Relaxed surfaces of SnPCl3O3 (C2/m)

Miller indices refer to the conventional cell with roughly a = 14.8 Å, b = 6.5 Å, c = 7.5 Å, beta = 93.8°. A slab's termination, or an adsorbate's site, needn't be the most stable one. Unless it was free, the lattice is the bulk crystal's, which may come from another functional.

A (001) slab (12 Cl, 12 O, 4 P and 4 Sn atoms), relaxed in r2SCAN:
32
Lattice="6.5363 0 0 3.2682 7.1617 0 0 0 27.1907" pbc="T T F"
Cl 6.536 5.88 7.134
Cl 3.268 4.326 7.606
Cl 6.536 0.635 8.265
O 6.536 3.69 8.908
P 6.536 5.211 9.015
Sn 3.268 5.608 9.553
O 5.307 5.769 9.717
O 7.766 5.769 9.717
O 2.038 1.995 10.082
O 4.498 1.995 10.082
Sn 6.536 2.156 10.251
P 3.268 2.553 10.782
O 3.268 4.075 10.893
Cl 3.268 7.125 11.543
Cl 6.536 3.426 12.204
Cl 3.268 1.887 12.663
Cl 6.536 6.176 14.527
Cl 3.268 4.638 14.987
Cl 6.536 0.938 15.648
O 6.536 3.989 16.297
P 6.536 5.51 16.409
Sn 3.268 5.908 16.94
O 5.306 6.068 17.109
O 7.766 6.068 17.109
O 2.038 2.294 17.474
O 4.498 2.294 17.474
Sn 6.536 2.455 17.638
P 3.268 2.852 18.176
O 3.268 4.374 18.283
Cl 6.536 0.267 18.926
Cl 6.536 3.737 19.585
Cl 3.268 2.184 20.057

A (10-1) slab (24 Cl, 24 O, 8 P and 8 Sn atoms), relaxed in r2SCAN:
64
Lattice="6.5363 0 0 0 15.8507 0 0 0 30.2231" pbc="T T F"
Cl 0 15.778 7.89
Cl 3.268 4.673 8.415
Cl 0 6.271 8.785
O 0 3.486 9.175
O 2.042 1.579 9.395
O 4.494 1.579 9.395
Sn 0 1.503 9.556
P 0 4.736 10.054
P 3.268 1.638 10.281
Sn 3.268 4.817 10.741
Cl 3.268 7.343 10.654
O 1.225 4.844 10.949
O 5.311 4.844 10.949
O 3.268 2.841 11.228
Cl 3.268 0.026 11.464
Cl 0 10.838 11.687
Cl 0 1.225 11.851
Cl 3.268 12.438 11.927
O 3.268 9.71 12.602
O 1.229 7.674 12.908
O 5.307 7.674 12.908
Sn 3.268 7.743 13.124
Cl 3.268 5.211 13.223
P 3.268 11.038 13.35
P 0 7.874 13.782
Cl 0 13.686 13.775
Sn 0 11.16 13.994
O 2.038 11.242 14.221
O 4.498 11.242 14.221
O 0 9.197 14.541
Cl 3.268 1.488 14.786
Cl 0 3.032 15.033
Cl 0 6.461 15.19
Cl 3.268 8.005 15.438
O 0 0.296 15.682
O 2.038 14.101 16.002
O 4.498 14.101 16.002
Sn 0 14.184 16.229
P 0 1.619 16.441
Cl 0 11.658 16.449
P 3.268 14.306 16.874
Cl 3.268 4.282 17
Sn 3.268 1.75 17.099
O 1.229 1.82 17.315
O 5.307 1.82 17.315
O 3.268 15.633 17.621
Cl 3.268 12.905 18.296
Cl 0 8.269 18.372
Cl 0 14.506 18.536
Cl 3.268 9.467 18.759
O 3.268 6.652 18.995
O 1.225 4.649 19.274
O 5.311 4.649 19.274
Sn 3.268 4.676 19.482
Cl 3.268 2.15 19.569
P 3.268 7.855 19.942
P 0 4.757 20.169
Sn 0 7.99 20.667
O 2.042 7.914 20.828
O 4.494 7.914 20.828
O 0 6.007 21.049
Cl 0 3.222 21.438
Cl 3.268 4.82 21.808
Cl 0 9.566 22.333

A (20-1) slab (12 Cl, 12 O, 4 P and 4 Sn atoms), relaxed in r2SCAN:
32
Lattice="6.5363 0 0 3.2682 10.0835 0 0 0 26.5142" pbc="T T F"
Cl 6.536 4.962 7.693
Cl 3.268 9.467 9.437
O 2.041 6.212 9.556
O 4.495 6.212 9.556
Sn 6.536 6.075 9.698
O 6.536 8.088 9.858
Cl 3.268 0.794 10.172
P 3.268 6.035 10.424
P 6.536 9.076 11.022
Cl 3.268 4.166 11.135
O 3.268 6.946 11.656
Sn 3.268 8.983 11.715
Cl 6.536 5.203 11.837
O 5.312 8.96 11.917
O 7.761 8.96 11.917
Cl 6.536 1.37 12.314
Cl 3.268 8.714 14.201
O 2.044 1.124 14.597
O 4.493 1.124 14.597
Cl 3.268 4.88 14.677
Sn 6.536 1.1 14.8
O 6.536 3.138 14.858
Cl 6.536 5.918 15.379
P 3.268 1.008 15.492
P 6.536 4.049 16.09
Cl 6.536 9.29 16.343
O 3.268 1.996 16.656
Sn 3.268 4.009 16.817
O 5.31 3.871 16.959
O 7.763 3.871 16.959
Cl 6.536 0.617 17.078
Cl 3.268 5.121 18.821

A (201) slab (18 Cl, 18 O, 6 P and 6 Sn atoms), relaxed in r2SCAN:
48
Lattice="6.5363 0 0 3.2682 10.5017 0 0 0 31.0869" pbc="T T F"
Cl 3.268 2.612 7.215
Cl 6.536 1.919 8.241
Cl 6.536 6.105 8.171
P 3.268 3.302 9.091
Sn 6.536 4.036 9.165
O 2.043 4.172 9.279
O 4.493 4.172 9.279
O 3.268 2.061 9.986
O 6.536 3.822 11.168
Cl 6.536 9.968 11.662
O 1.225 1.739 11.981
O 5.311 1.739 11.981
Sn 3.268 1.934 12.02
P 6.536 2.628 12.122
Cl 3.268 7.84 12.152
Cl 3.268 4.199 12.575
Cl 6.536 7.019 13.578
Cl 6.536 3.43 13.943
P 3.268 8.636 13.981
Sn 6.536 9.287 14.111
O 4.498 9.524 14.114
O 8.575 9.524 14.114
Cl 3.268 1.262 14.476
O 3.268 7.453 14.945
O 6.536 9.109 16.142
Cl 3.268 4.799 16.611
O 5.306 7.038 16.973
O 7.766 7.038 16.973
Sn 3.268 7.275 16.976
Cl 6.536 2.63 17.144
P 6.536 7.926 17.106
Cl 3.268 9.543 17.509
Cl 3.268 1.861 18.512
Cl 6.536 8.722 18.935
P 6.536 3.432 18.965
Sn 3.268 4.126 19.067
O 5.311 4.321 19.106
O 7.761 4.321 19.106
Cl 3.268 6.594 19.425
O 6.536 2.238 19.919
O 3.268 3.999 21.101
O 2.043 1.888 21.808
O 4.493 1.888 21.808
Sn 6.536 2.024 21.922
P 3.268 2.758 21.996
Cl 6.536 4.141 22.846
Cl 3.268 10.456 22.916
Cl 3.268 3.448 23.872
